Relaxed crystal structures

LaSb (Fm-3m), no spin, relaxed in r2SCAN:
{"group": "Fm-3m", "cell": {"a": 6.563}, "sites": [["La", "4a", 0, 0, 0], ["Sb", "4b", 0.5, 0.5, 0.5]]}
